Relaxed surfaces of NiCu3 (Cmmm)

Miller indices refer to the conventional cell with roughly a = 2.6 Å, b = 4.1 Å, c = 8.2 Å. A slab's termination, or an adsorbate's site, needn't be the most stable one. Unless it was free, the lattice is the bulk crystal's, which may come from another functional.

A (001) slab with OH added as an adsorbate (42 Cu, 1 H, 14 Ni and 1 O atoms), relaxed in r2SCAN with the first 28 atoms held:
58
Lattice="-4.4371 4.459 0 -6.3299 -2.2295 0 0 0 28.488" pbc="T T F"
Cu -7.327 0 5.843
Cu -4.885 0 5.843
Cu -2.442 0 5.843
Cu 0 0 5.843
Cu -8.325 2.229 5.843
Cu -5.882 2.229 5.843
Cu -3.44 2.229 5.843
Cu -5.607 -1.115 7.903
Cu -3.165 -1.115 7.903
Cu -9.047 1.115 7.903
Cu -6.605 1.115 7.903
Cu -4.162 1.115 7.903
Cu -1.72 1.115 7.903
Cu -5.16 3.344 7.903
Ni -7.327 0 9.927
Ni -4.885 0 9.927
Ni -2.442 0 9.927
Ni 0 0 9.927
Ni -8.325 2.229 9.927
Ni -5.882 2.229 9.927
Ni -3.44 2.229 9.927
Cu -5.607 -1.115 11.954
Cu -3.165 -1.115 11.954
Cu -9.047 1.115 11.954
Cu -6.605 1.115 11.954
Cu -4.162 1.115 11.954
Cu -1.72 1.115 11.954
Cu -5.16 3.344 11.954
Cu -6.329 -2.228 14.043
Cu -7.326 -0.001 14.023
Cu -4.885 0 14.044
Cu -2.443 0.001 14.023
Cu -8.326 2.226 14.031
Cu -5.881 2.233 14.031
Cu -3.441 2.228 14.043
Cu -5.604 -1.112 16.131
Cu -9.051 1.11 16.123
Cu -6.607 1.116 16.09
Cu -4.166 1.112 16.131
Cu -1.72 1.115 16.097
Cu -7.599 3.343 16.09
Cu -5.156 3.349 16.123
Ni -7.323 0.022 18.114
Ni -2.446 -0.022 18.114
Ni -8.31 2.248 18.127
Ni -5.897 2.211 18.127
Ni -6.315 -2.206 18.16
Ni -4.885 0 18.172
Ni -3.455 2.206 18.16
Cu -9.026 1.1 20.115
Cu -1.72 1.115 20.084
Cu -5.181 3.359 20.115
Cu -5.662 -1.213 20.214
Cu -3.17 -1.114 20.15
Cu -6.6 1.114 20.15
Cu -4.107 1.213 20.214
O -4.885 0 21.539
H -4.885 0 22.501

A (001) slab with O2H added as an adsorbate (42 Cu, 1 H, 14 Ni and 2 O atoms), relaxed in r2SCAN with the first 28 atoms held:
59
Lattice="-4.4371 4.459 0 -6.3299 -2.2295 0 0 0 28.488" pbc="T T F"
Cu -7.327 0 5.843
Cu -4.885 0 5.843
Cu -2.442 0 5.843
Cu 0 0 5.843
Cu -8.325 2.229 5.843
Cu -5.882 2.229 5.843
Cu -3.44 2.229 5.843
Cu -5.607 -1.115 7.903
Cu -3.165 -1.115 7.903
Cu -9.047 1.115 7.903
Cu -6.605 1.115 7.903
Cu -4.162 1.115 7.903
Cu -1.72 1.115 7.903
Cu -5.16 3.344 7.903
Ni -7.327 0 9.927
Ni -4.885 0 9.927
Ni -2.442 0 9.927
Ni 0 0 9.927
Ni -8.325 2.229 9.927
Ni -5.882 2.229 9.927
Ni -3.44 2.229 9.927
Cu -5.607 -1.115 11.954
Cu -3.165 -1.115 11.954
Cu -9.047 1.115 11.954
Cu -6.605 1.115 11.954
Cu -4.162 1.115 11.954
Cu -1.72 1.115 11.954
Cu -5.16 3.344 11.954
Cu -6.923 -0.259 14.027
Cu -4.482 -0.261 14.021
Cu -2.039 -0.26 14.025
Cu -10.365 1.968 14.024
Cu -7.921 1.969 14.023
Cu -5.479 1.968 14.026
Cu -3.037 1.968 14.022
Cu -5.618 -1.111 16.091
Cu -3.167 -1.105 16.085
Cu -9.056 1.113 16.089
Cu -6.612 1.125 16.097
Cu -4.163 1.119 16.088
Cu -1.725 1.122 16.1
Cu -5.166 3.343 16.094
Ni -0.433 0.24 18.1
Ni -7.712 0.297 18.118
Ni -5.291 0.29 18.096
Ni -2.877 0.277 18.111
Ni -8.743 2.506 18.069
Ni -6.287 2.5 18.127
Ni -3.863 2.481 18.125
Cu -5.623 -1.145 20.046
Cu -7.63 3.327 20.041
Cu -9.033 1.145 20.063
Cu -1.743 1.15 20.066
Cu -6.631 1.065 20.181
Cu -4.151 1.096 20.161
Cu -5.155 3.44 20.161
O -5.362 1.269 21.717
O -5.264 2.719 22.131
H -6.123 2.842 22.566

A (001) slab with O2H added as an adsorbate (42 Cu, 1 H, 14 Ni and 2 O atoms), relaxed in r2SCAN with the first 28 atoms held:
59
Lattice="-4.4371 4.459 0 -6.3299 -2.2295 0 0 0 28.488" pbc="T T F"
Cu -5.607 -1.115 5.842
Cu -3.165 -1.115 5.842
Cu -9.047 1.115 5.842
Cu -6.605 1.115 5.842
Cu -4.162 1.115 5.842
Cu -1.72 1.115 5.842
Cu -5.16 3.344 5.842
Ni -7.327 0 7.847
Ni -4.885 0 7.847
Ni -2.442 0 7.847
Ni 0 0 7.847
Ni -8.325 2.229 7.847
Ni -5.882 2.229 7.847
Ni -3.44 2.229 7.847
Cu -5.607 -1.115 9.874
Cu -3.165 -1.115 9.874
Cu -9.047 1.115 9.874
Cu -6.605 1.115 9.874
Cu -4.162 1.115 9.874
Cu -1.72 1.115 9.874
Cu -5.16 3.344 9.874
Cu -7.327 0 11.954
Cu -4.885 0 11.954
Cu -2.442 0 11.954
Cu 0 0 11.954
Cu -8.325 2.229 11.954
Cu -5.882 2.229 11.954
Cu -3.44 2.229 11.954
Cu -6.024 -0.846 14.022
Cu -3.579 -0.847 14.027
Cu -9.459 1.386 14.024
Cu -7.018 1.384 14.026
Cu -4.576 1.383 14.026
Cu -2.135 1.383 14.023
Cu -5.573 3.613 14.026
Ni -7.358 0.013 16.044
Ni -4.918 0.009 16.045
Ni -2.471 0.026 16.045
Ni -0.023 0.02 16.042
Ni -5.914 2.249 16.046
Ni -3.462 2.255 16.041
Ni -8.351 2.25 16.056
Cu -4.596 1.393 18.027
Cu -6.039 -0.855 18.085
Cu -3.559 -0.816 18.075
Cu -9.49 1.399 18.071
Cu -7.047 1.362 18.059
Cu -2.139 1.389 18.088
Cu -5.578 3.633 18.067
Cu -3.47 2.213 20.041
Cu -4.87 0.022 20.067
Cu -5.901 2.192 20.052
Cu -8.346 2.259 20.069
Cu -2.474 -0.048 20.196
Cu -7.325 0.085 20.164
Cu -4.424 4.444 20.17
O -1.198 0.153 21.734
O -7.428 -0.636 22.159
H -1.95 1.713 22.607

A (001) slab with O2H added as an adsorbate (42 Cu, 1 H, 14 Ni and 2 O atoms), relaxed in r2SCAN with the first 28 atoms held:
59
Lattice="-4.4371 4.459 0 -6.3299 -2.2295 0 0 0 28.488" pbc="T T F"
Cu -7.327 0 5.843
Cu -4.885 0 5.843
Cu -2.442 0 5.843
Cu 0 0 5.843
Cu -8.325 2.229 5.843
Cu -5.882 2.229 5.843
Cu -3.44 2.229 5.843
Cu -5.607 -1.115 7.903
Cu -3.165 -1.115 7.903
Cu -9.047 1.115 7.903
Cu -6.605 1.115 7.903
Cu -4.162 1.115 7.903
Cu -1.72 1.115 7.903
Cu -5.16 3.344 7.903
Ni -7.327 0 9.927
Ni -4.885 0 9.927
Ni -2.442 0 9.927
Ni 0 0 9.927
Ni -8.325 2.229 9.927
Ni -5.882 2.229 9.927
Ni -3.44 2.229 9.927
Cu -5.607 -1.115 11.954
Cu -3.165 -1.115 11.954
Cu -9.047 1.115 11.954
Cu -6.605 1.115 11.954
Cu -4.162 1.115 11.954
Cu -1.72 1.115 11.954
Cu -5.16 3.344 11.954
Cu -6.925 -0.259 14.027
Cu -4.483 -0.26 14.025
Cu -2.039 -0.261 14.024
Cu -10.364 1.969 14.026
Cu -7.922 1.969 14.023
Cu -5.48 1.969 14.029
Cu -3.038 1.967 14.024
Cu -5.606 -1.116 16.095
Cu -9.043 1.112 16.086
Cu -6.606 1.116 16.104
Cu -4.167 1.115 16.097
Cu -1.715 1.118 16.09
Cu -7.602 3.341 16.089
Cu -5.159 3.347 16.096
Ni -5.312 0.24 18.115
Ni -7.757 0.272 18.121
Ni -2.856 0.277 18.082
Ni -0.405 0.265 18.121
Ni -8.749 2.481 18.103
Ni -6.273 2.515 18.116
Ni -3.845 2.52 18.104
Cu -3.16 -1.095 20.06
Cu -9.019 1.094 20.144
Cu -6.61 1.137 20.087
Cu -4.162 1.094 20.068
Cu -1.733 1.101 20.065
Cu -5.581 -1.025 20.159
Cu -5.216 3.272 20.164
O -10.282 1.923 21.443
O -10.059 1.772 22.914
H -6.378 -2.179 23.241

A (001) slab with O2H added as an adsorbate (42 Cu, 1 H, 14 Ni and 2 O atoms), relaxed in r2SCAN with the first 28 atoms held:
59
Lattice="-4.4371 4.459 0 -6.3299 -2.2295 0 0 0 28.488" pbc="T T F"
Cu -5.607 -1.115 5.842
Cu -3.165 -1.115 5.842
Cu -9.047 1.115 5.842
Cu -6.605 1.115 5.842
Cu -4.162 1.115 5.842
Cu -1.72 1.115 5.842
Cu -5.16 3.344 5.842
Ni -7.327 0 7.847
Ni -4.885 0 7.847
Ni -2.442 0 7.847
Ni 0 0 7.847
Ni -8.325 2.229 7.847
Ni -5.882 2.229 7.847
Ni -3.44 2.229 7.847
Cu -5.607 -1.115 9.874
Cu -3.165 -1.115 9.874
Cu -9.047 1.115 9.874
Cu -6.605 1.115 9.874
Cu -4.162 1.115 9.874
Cu -1.72 1.115 9.874
Cu -5.16 3.344 9.874
Cu -7.327 0 11.954
Cu -4.885 0 11.954
Cu -2.442 0 11.954
Cu 0 0 11.954
Cu -8.325 2.229 11.954
Cu -5.882 2.229 11.954
Cu -3.44 2.229 11.954
Cu -5.18 -1.387 14.024
Cu -8.627 0.839 14.019
Cu -6.182 0.841 14.017
Cu -3.738 0.843 14.026
Cu -1.297 0.839 14.02
Cu -7.18 3.071 14.024
Cu -4.738 3.073 14.018
Ni -6.499 -0.543 16.025
Ni -1.623 -0.535 16.039
Ni -9.943 1.693 16.033
Ni -7.508 1.688 16.03
Ni -5.054 1.701 16.026
Ni -2.607 1.702 16.044
Ni -4.062 -0.525 16.053
Cu -6.189 0.842 18.009
Cu -7.216 3.066 18.05
Cu -4.751 3.089 18.049
Cu -5.206 -1.4 18.068
Cu -1.297 0.842 18.054
Cu -8.646 0.853 18.085
Cu -3.738 0.888 18.069
Cu -7.326 0.007 20.036
Cu -4.901 0.029 20.049
Cu -5.918 2.211 20.022
Cu -2.464 0.005 20.055
Cu -0.041 0.015 20.142
Cu -3.479 2.187 20.186
Cu -8.291 2.297 20.151
O -3.842 3.422 21.714
O -8.847 1.771 22.143
H -9.15 2.524 22.672

A (001) slab with O added as an adsorbate (42 Cu, 14 Ni and 1 O atoms), relaxed in r2SCAN with the first 28 atoms held:
57
Lattice="-4.4371 4.459 0 -6.3299 -2.2295 0 0 0 28.488" pbc="T T F"
Cu -7.327 0 5.843
Cu -4.885 0 5.843
Cu -2.442 0 5.843
Cu 0 0 5.843
Cu -8.325 2.229 5.843
Cu -5.882 2.229 5.843
Cu -3.44 2.229 5.843
Cu -5.607 -1.115 7.903
Cu -3.165 -1.115 7.903
Cu -9.047 1.115 7.903
Cu -6.605 1.115 7.903
Cu -4.162 1.115 7.903
Cu -1.72 1.115 7.903
Cu -5.16 3.344 7.903
Ni -7.327 0 9.927
Ni -4.885 0 9.927
Ni -2.442 0 9.927
Ni 0 0 9.927
Ni -8.325 2.229 9.927
Ni -5.882 2.229 9.927
Ni -3.44 2.229 9.927
Cu -5.607 -1.115 11.954
Cu -3.165 -1.115 11.954
Cu -9.047 1.115 11.954
Cu -6.605 1.115 11.954
Cu -4.162 1.115 11.954
Cu -1.72 1.115 11.954
Cu -5.16 3.344 11.954
Cu -7.727 0.259 14.021
Cu -5.285 0.26 14.02
Cu -2.843 0.261 14.024
Cu -0.399 0.258 14.021
Cu -8.725 2.487 14.025
Cu -6.284 2.491 14.021
Cu -3.838 2.489 14.026
Cu -5.602 -1.122 16.085
Cu -9.036 1.108 16.102
Cu -6.599 1.111 16.079
Cu -4.151 1.11 16.089
Cu -1.711 1.11 16.089
Cu -7.597 3.334 16.087
Cu -5.145 3.339 16.092
Ni -6.897 -0.25 18.091
Ni -4.47 -0.271 18.087
Ni -2.022 -0.285 18.083
Ni -5.474 1.931 18.09
Ni -3.042 1.943 18.12
Ni -10.331 1.984 18.116
Ni -7.889 1.957 18.122
Cu -1.711 1.091 20.048
Cu -3.146 -1.108 20.077
Cu -9.036 1.086 20.078
Cu -5.145 3.352 20.054
Cu -5.611 -1.186 20.167
Cu -6.622 1.135 20.175
Cu -4.106 1.15 20.178
O -5.354 0.295 21.28

A (001) slab with O added as an adsorbate (42 Cu, 14 Ni and 1 O atoms), relaxed in r2SCAN with the first 28 atoms held:
57
Lattice="-4.4371 4.459 0 -6.3299 -2.2295 0 0 0 28.488" pbc="T T F"
Cu -5.607 -1.115 5.842
Cu -3.165 -1.115 5.842
Cu -9.047 1.115 5.842
Cu -6.605 1.115 5.842
Cu -4.162 1.115 5.842
Cu -1.72 1.115 5.842
Cu -5.16 3.344 5.842
Ni -7.327 0 7.847
Ni -4.885 0 7.847
Ni -2.442 0 7.847
Ni 0 0 7.847
Ni -8.325 2.229 7.847
Ni -5.882 2.229 7.847
Ni -3.44 2.229 7.847
Cu -5.607 -1.115 9.874
Cu -3.165 -1.115 9.874
Cu -9.047 1.115 9.874
Cu -6.605 1.115 9.874
Cu -4.162 1.115 9.874
Cu -1.72 1.115 9.874
Cu -5.16 3.344 9.874
Cu -7.327 0 11.954
Cu -4.885 0 11.954
Cu -2.442 0 11.954
Cu 0 0 11.954
Cu -8.325 2.229 11.954
Cu -5.882 2.229 11.954
Cu -3.44 2.229 11.954
Cu -5.995 -0.863 14.025
Cu -3.55 -0.863 14.028
Cu -9.435 1.364 14.027
Cu -6.994 1.367 14.023
Cu -4.549 1.365 14.024
Cu -2.107 1.363 14.027
Cu -5.546 3.596 14.024
Ni -7.302 -0.018 16.035
Ni -4.849 -0.016 16.043
Ni -10.742 2.212 16.039
Ni -8.298 2.215 16.04
Ni -5.858 2.213 16.035
Ni -3.413 2.207 16.042
Ni -2.41 -0.02 16.054
Cu -6.148 0.812 18.032
Cu -5.159 -1.427 18.057
Cu -8.598 0.821 18.053
Cu -3.699 0.843 18.062
Cu -1.245 0.825 18.07
Cu -7.167 3.03 18.061
Cu -4.7 3.068 18.051
Cu -2.403 -0.047 20.05
Cu -5.85 2.191 20.043
Cu -7.284 -0.013 20.072
Cu -4.845 0.002 20.054
Cu -6.323 -2.223 20.196
Cu -3.427 2.118 20.18
Cu -8.224 2.269 20.19
O -9.464 1.38 21.259

A (001) slab with O added as an adsorbate (42 Cu, 14 Ni and 1 O atoms), relaxed in r2SCAN with the first 28 atoms held:
57
Lattice="-4.4371 4.459 0 -6.3299 -2.2295 0 0 0 28.488" pbc="T T F"
Cu -5.607 -1.115 5.842
Cu -3.165 -1.115 5.842
Cu -9.047 1.115 5.842
Cu -6.605 1.115 5.842
Cu -4.162 1.115 5.842
Cu -1.72 1.115 5.842
Cu -5.16 3.344 5.842
Ni -7.327 0 7.847
Ni -4.885 0 7.847
Ni -2.442 0 7.847
Ni 0 0 7.847
Ni -8.325 2.229 7.847
Ni -5.882 2.229 7.847
Ni -3.44 2.229 7.847
Cu -5.607 -1.115 9.874
Cu -3.165 -1.115 9.874
Cu -9.047 1.115 9.874
Cu -6.605 1.115 9.874
Cu -4.162 1.115 9.874
Cu -1.72 1.115 9.874
Cu -5.16 3.344 9.874
Cu -7.327 0 11.954
Cu -4.885 0 11.954
Cu -2.442 0 11.954
Cu 0 0 11.954
Cu -8.325 2.229 11.954
Cu -5.882 2.229 11.954
Cu -3.44 2.229 11.954
Cu -5.607 -1.115 14.021
Cu -3.165 -1.11 14.049
Cu -9.045 1.119 14.037
Cu -6.607 1.111 14.037
Cu -4.16 1.12 14.028
Cu -1.72 1.11 14.049
Cu -5.162 3.339 14.028
Ni -4.885 0.007 16.034
Ni -4.437 4.452 16.034
Ni -7.33 -0.005 16.071
Ni -2.442 0 16.094
Ni -8.321 2.234 16.071
Ni -5.886 2.221 16.06
Ni -3.436 2.238 16.06
Cu -5.607 -1.115 18.038
Cu -4.161 1.109 18.049
Cu -5.161 3.35 18.049
Cu -9.032 1.144 18.107
Cu -6.619 1.085 18.107
Cu -1.711 1.144 18.133
Cu -7.611 3.315 18.133
Cu -2.442 0 20.129
Cu -4.801 0.144 20.135
Cu -3.391 2.2 20.084
Cu -5.931 2.259 20.084
Cu -4.521 4.315 20.135
Cu -7.261 -0.012 20.306
Cu -8.39 2.242 20.306
O -5.607 -1.115 21.214

A (001) slab with C added as an adsorbate (1 C, 42 Cu and 14 Ni atoms), relaxed in r2SCAN with the first 28 atoms held:
57
Lattice="-4.4371 4.459 0 -6.3299 -2.2295 0 0 0 28.488" pbc="T T F"
Cu -7.327 0 5.843
Cu -4.885 0 5.843
Cu -2.442 0 5.843
Cu 0 0 5.843
Cu -8.325 2.229 5.843
Cu -5.882 2.229 5.843
Cu -3.44 2.229 5.843
Cu -5.607 -1.115 7.903
Cu -3.165 -1.115 7.903
Cu -9.047 1.115 7.903
Cu -6.605 1.115 7.903
Cu -4.162 1.115 7.903
Cu -1.72 1.115 7.903
Cu -5.16 3.344 7.903
Ni -7.327 0 9.927
Ni -4.885 0 9.927
Ni -2.442 0 9.927
Ni 0 0 9.927
Ni -8.325 2.229 9.927
Ni -5.882 2.229 9.927
Ni -3.44 2.229 9.927
Cu -5.607 -1.115 11.954
Cu -3.165 -1.115 11.954
Cu -9.047 1.115 11.954
Cu -6.605 1.115 11.954
Cu -4.162 1.115 11.954
Cu -1.72 1.115 11.954
Cu -5.16 3.344 11.954
Cu -7.734 0.262 14.021
Cu -5.291 0.261 14.031
Cu -2.847 0.262 14.029
Cu -0.402 0.264 14.024
Cu -8.731 2.494 14.027
Cu -6.29 2.492 14.016
Cu -3.845 2.491 14.029
Cu -5.594 -1.121 16.12
Cu -9.026 1.118 16.092
Cu -6.597 1.11 16.085
Cu -4.149 1.096 16.103
Cu -1.701 1.103 16.09
Cu -7.597 3.335 16.098
Cu -5.152 3.332 16.077
Ni -6.901 -0.261 18.104
Ni -2.06 -0.293 18.117
Ni -10.36 1.911 18.103
Ni -7.867 1.994 18.145
Ni -5.454 1.956 18.079
Ni -2.988 1.964 18.07
Ni -4.484 -0.26 18.167
Cu -8.89 1.099 20.08
Cu -1.706 1.094 20.071
Cu -3.989 1.398 20.145
Cu -5.29 3.314 20.084
Cu -5.755 -1.431 20.178
Cu -6.419 1.003 20.185
Cu -3.293 -1.057 20.253
C -4.857 -0.018 20.822

A (001) slab with C added as an adsorbate (1 C, 42 Cu and 14 Ni atoms), relaxed in r2SCAN with the first 28 atoms held:
57
Lattice="-4.4371 4.459 0 -6.3299 -2.2295 0 0 0 28.488" pbc="T T F"
Cu -5.607 -1.115 5.842
Cu -3.165 -1.115 5.842
Cu -9.047 1.115 5.842
Cu -6.605 1.115 5.842
Cu -4.162 1.115 5.842
Cu -1.72 1.115 5.842
Cu -5.16 3.344 5.842
Ni -7.327 0 7.847
Ni -4.885 0 7.847
Ni -2.442 0 7.847
Ni 0 0 7.847
Ni -8.325 2.229 7.847
Ni -5.882 2.229 7.847
Ni -3.44 2.229 7.847
Cu -5.607 -1.115 9.874
Cu -3.165 -1.115 9.874
Cu -9.047 1.115 9.874
Cu -6.605 1.115 9.874
Cu -4.162 1.115 9.874
Cu -1.72 1.115 9.874
Cu -5.16 3.344 9.874
Cu -7.327 0 11.954
Cu -4.885 0 11.954
Cu -2.442 0 11.954
Cu 0 0 11.954
Cu -8.325 2.229 11.954
Cu -5.882 2.229 11.954
Cu -3.44 2.229 11.954
Cu -5.987 -0.872 14.031
Cu -3.543 -0.872 14.029
Cu -9.425 1.36 14.028
Cu -6.983 1.359 14.022
Cu -4.537 1.36 14.032
Cu -2.099 1.359 14.025
Cu -5.537 3.589 14.025
Ni -7.282 -0.031 16.042
Ni -4.834 -0.042 16.05
Ni -2.388 -0.034 16.041
Ni -5.83 2.197 16.037
Ni -10.714 2.197 16.058
Ni -8.277 2.193 16.051
Ni -3.377 2.213 16.053
Cu -6.127 0.803 18.045
Cu -3.678 0.818 18.03
Cu -5.168 -1.412 18.107
Cu -8.533 0.846 18.101
Cu -1.252 0.815 18.068
Cu -7.163 3.03 18.062
Cu -4.699 3.019 18.066
Cu -2.421 -0.034 20.07
Cu -6.02 2.178 20.079
Cu -3.257 2.216 20.07
Cu -7.134 -0.117 20.211
Cu -4.683 0.294 20.189
Cu -4.597 4.104 20.239
Cu -8.453 2.272 20.258
C -5.574 -1.143 20.798

A (001) slab with C added as an adsorbate (1 C, 42 Cu and 14 Ni atoms), relaxed in r2SCAN with the first 28 atoms held:
57
Lattice="-4.4371 4.459 0 -6.3299 -2.2295 0 0 0 28.488" pbc="T T F"
Cu -7.327 0 5.843
Cu -4.885 0 5.843
Cu -2.442 0 5.843
Cu 0 0 5.843
Cu -8.325 2.229 5.843
Cu -5.882 2.229 5.843
Cu -3.44 2.229 5.843
Cu -5.607 -1.115 7.903
Cu -3.165 -1.115 7.903
Cu -9.047 1.115 7.903
Cu -6.605 1.115 7.903
Cu -4.162 1.115 7.903
Cu -1.72 1.115 7.903
Cu -5.16 3.344 7.903
Ni -7.327 0 9.927
Ni -4.885 0 9.927
Ni -2.442 0 9.927
Ni 0 0 9.927
Ni -8.325 2.229 9.927
Ni -5.882 2.229 9.927
Ni -3.44 2.229 9.927
Cu -5.607 -1.115 11.954
Cu -3.165 -1.115 11.954
Cu -9.047 1.115 11.954
Cu -6.605 1.115 11.954
Cu -4.162 1.115 11.954
Cu -1.72 1.115 11.954
Cu -5.16 3.344 11.954
Cu -7.332 -0.007 13.993
Cu -2.437 0.007 13.993
Cu -8.329 2.212 14.02
Cu -5.878 2.247 14.02
Cu -6.315 -2.215 14.075
Cu -4.885 0 14.097
Cu -3.455 2.215 14.075
Cu -6.619 1.117 16.029
Cu -7.588 3.342 16.029
Cu -9.063 1.099 16.133
Cu -1.72 1.115 16.057
Cu -5.143 3.36 16.133
Cu -5.584 -1.087 16.253
Cu -4.185 1.087 16.253
Ni -7.324 0.046 18.056
Ni -2.445 -0.046 18.056
Ni -5.897 2.201 18.073
Ni -8.31 2.258 18.073
Ni -6.328 -2.216 18.233
Ni -3.441 2.216 18.233
Ni -4.885 0 18.47
Cu -1.72 1.115 19.995
Cu -8.905 1.164 20.102
Cu -5.302 3.295 20.102
Cu -3.277 -1.064 20.171
Cu -6.493 1.064 20.171
C -4.885 0 20.293
Cu -5.843 -1.502 20.673
Cu -3.926 1.502 20.673

A (001) slab (42 Cu and 14 Ni atoms), relaxed in r2SCAN with the first 28 atoms held:
56
Lattice="-4.4371 4.459 0 -6.3299 -2.2295 0 0 0 28.488" pbc="T T F"
Cu -7.327 0 5.843
Cu -4.885 0 5.843
Cu -2.442 0 5.843
Cu 0 0 5.843
Cu -8.325 2.229 5.843
Cu -5.882 2.229 5.843
Cu -3.44 2.229 5.843
Cu -5.607 -1.115 7.903
Cu -3.165 -1.115 7.903
Cu -9.047 1.115 7.903
Cu -6.605 1.115 7.903
Cu -4.162 1.115 7.903
Cu -1.72 1.115 7.903
Cu -5.16 3.344 7.903
Ni -7.327 0 9.927
Ni -4.885 0 9.927
Ni -2.442 0 9.927
Ni 0 0 9.927
Ni -8.325 2.229 9.927
Ni -5.882 2.229 9.927
Ni -3.44 2.229 9.927
Cu -5.607 -1.115 11.954
Cu -3.165 -1.115 11.954
Cu -9.047 1.115 11.954
Cu -6.605 1.115 11.954
Cu -4.162 1.115 11.954
Cu -1.72 1.115 11.954
Cu -5.16 3.344 11.954
Cu -7.327 0 14.033
Cu -4.885 0 14.035
Cu -2.442 0 14.033
Cu 0 0 14.035
Cu -8.325 2.229 14.034
Cu -5.882 2.23 14.034
Cu -3.44 2.229 14.035
Cu -5.607 -1.115 16.114
Cu -3.164 -1.115 16.11
Cu -9.047 1.114 16.113
Cu -6.606 1.115 16.11
Cu -4.163 1.115 16.114
Cu -1.72 1.115 16.11
Cu -5.159 3.345 16.113
Ni -6.328 -2.228 18.143
Ni -7.328 0 18.139
Ni -4.885 0 18.144
Ni -2.442 0 18.139
Ni -8.324 2.23 18.139
Ni -5.883 2.229 18.139
Ni -3.441 2.228 18.143
Cu -3.165 -1.114 20.142
Cu -9.048 1.116 20.143
Cu -6.604 1.114 20.142
Cu -1.72 1.115 20.141
Cu -5.159 3.343 20.143
Cu -5.607 -1.114 20.152
Cu -4.163 1.114 20.152

A (001) slab with H2O added as an adsorbate (42 Cu, 2 H, 14 Ni and 1 O atoms), relaxed in r2SCAN with the first 28 atoms held:
59
Lattice="-4.4371 4.459 0 -6.3299 -2.2295 0 0 0 28.488" pbc="T T F"
Cu -7.327 0 5.843
Cu -4.885 0 5.843
Cu -2.442 0 5.843
Cu 0 0 5.843
Cu -8.325 2.229 5.843
Cu -5.882 2.229 5.843
Cu -3.44 2.229 5.843
Cu -5.607 -1.115 7.903
Cu -3.165 -1.115 7.903
Cu -9.047 1.115 7.903
Cu -6.605 1.115 7.903
Cu -4.162 1.115 7.903
Cu -1.72 1.115 7.903
Cu -5.16 3.344 7.903
Ni -7.327 0 9.927
Ni -4.885 0 9.927
Ni -2.442 0 9.927
Ni 0 0 9.927
Ni -8.325 2.229 9.927
Ni -5.882 2.229 9.927
Ni -3.44 2.229 9.927
Cu -5.607 -1.115 11.954
Cu -3.165 -1.115 11.954
Cu -9.047 1.115 11.954
Cu -6.605 1.115 11.954
Cu -4.162 1.115 11.954
Cu -1.72 1.115 11.954
Cu -5.16 3.344 11.954
Cu -6.934 -0.254 14.023
Cu -4.491 -0.253 14.028
Cu -2.051 -0.255 14.027
Cu -10.374 1.976 14.024
Cu -7.932 1.976 14.029
Cu -5.488 1.976 14.025
Cu -3.047 1.976 14.029
Cu -5.601 -1.122 16.095
Cu -9.037 1.111 16.108
Cu -6.592 1.108 16.097
Cu -4.143 1.112 16.109
Cu -1.711 1.113 16.095
Cu -7.593 3.327 16.107
Cu -5.149 3.342 16.096
Ni -6.92 -0.264 18.111
Ni -4.474 -0.27 18.103
Ni -2.037 -0.255 18.101
Ni -10.357 1.967 18.125
Ni -5.478 1.964 18.103
Ni -7.935 1.948 18.154
Ni -3.025 1.994 18.152
Cu -5.586 -1.101 20.089
Cu -3.142 -1.104 20.11
Cu -6.579 1.115 20.107
Cu -4.156 1.09 20.105
Cu -1.693 1.089 20.1
Cu -5.159 3.317 20.085
Cu -9.033 1.107 20.226
O -9.182 1.137 22.473
H -9.446 2.055 22.621
H -3.663 2.854 22.596

A (001) slab with H2O added as an adsorbate (42 Cu, 2 H, 14 Ni and 1 O atoms), relaxed in r2SCAN with the first 28 atoms held:
59
Lattice="-4.4371 4.459 0 -6.3299 -2.2295 0 0 0 28.488" pbc="T T F"
Cu -5.607 -1.115 5.842
Cu -3.165 -1.115 5.842
Cu -9.047 1.115 5.842
Cu -6.605 1.115 5.842
Cu -4.162 1.115 5.842
Cu -1.72 1.115 5.842
Cu -5.16 3.344 5.842
Ni -7.327 0 7.847
Ni -4.885 0 7.847
Ni -2.442 0 7.847
Ni 0 0 7.847
Ni -8.325 2.229 7.847
Ni -5.882 2.229 7.847
Ni -3.44 2.229 7.847
Cu -5.607 -1.115 9.874
Cu -3.165 -1.115 9.874
Cu -9.047 1.115 9.874
Cu -6.605 1.115 9.874
Cu -4.162 1.115 9.874
Cu -1.72 1.115 9.874
Cu -5.16 3.344 9.874
Cu -7.327 0 11.954
Cu -4.885 0 11.954
Cu -2.442 0 11.954
Cu 0 0 11.954
Cu -8.325 2.229 11.954
Cu -5.882 2.229 11.954
Cu -3.44 2.229 11.954
Cu -5.177 -1.39 14.022
Cu -8.62 0.838 14.022
Cu -6.177 0.84 14.02
Cu -3.735 0.84 14.021
Cu -1.293 0.839 14.016
Cu -7.175 3.067 14.023
Cu -4.733 3.069 14.018
Ni -6.482 -0.55 16.026
Ni -4.035 -0.53 16.038
Ni -1.591 -0.543 16.03
Ni -9.923 1.678 16.032
Ni -7.49 1.679 16.039
Ni -5.038 1.689 16.032
Ni -2.596 1.684 16.037
Cu -5.161 -1.399 18.027
Cu -6.17 0.827 18.029
Cu -1.28 0.835 18.039
Cu -7.163 3.067 18.029
Cu -8.625 0.821 18.078
Cu -3.722 0.853 18.077
Cu -4.72 3.062 18.055
Cu -6.308 -2.217 20.057
Cu -7.301 0 20.08
Cu -4.876 -0.024 20.077
Cu -2.416 -0.025 20.071
Cu -8.301 2.238 20.079
Cu -5.88 2.202 20.056
Cu -3.424 2.22 20.19
O -3.546 2.271 22.479
H -4.406 1.848 22.608
H -3.711 3.213 22.621
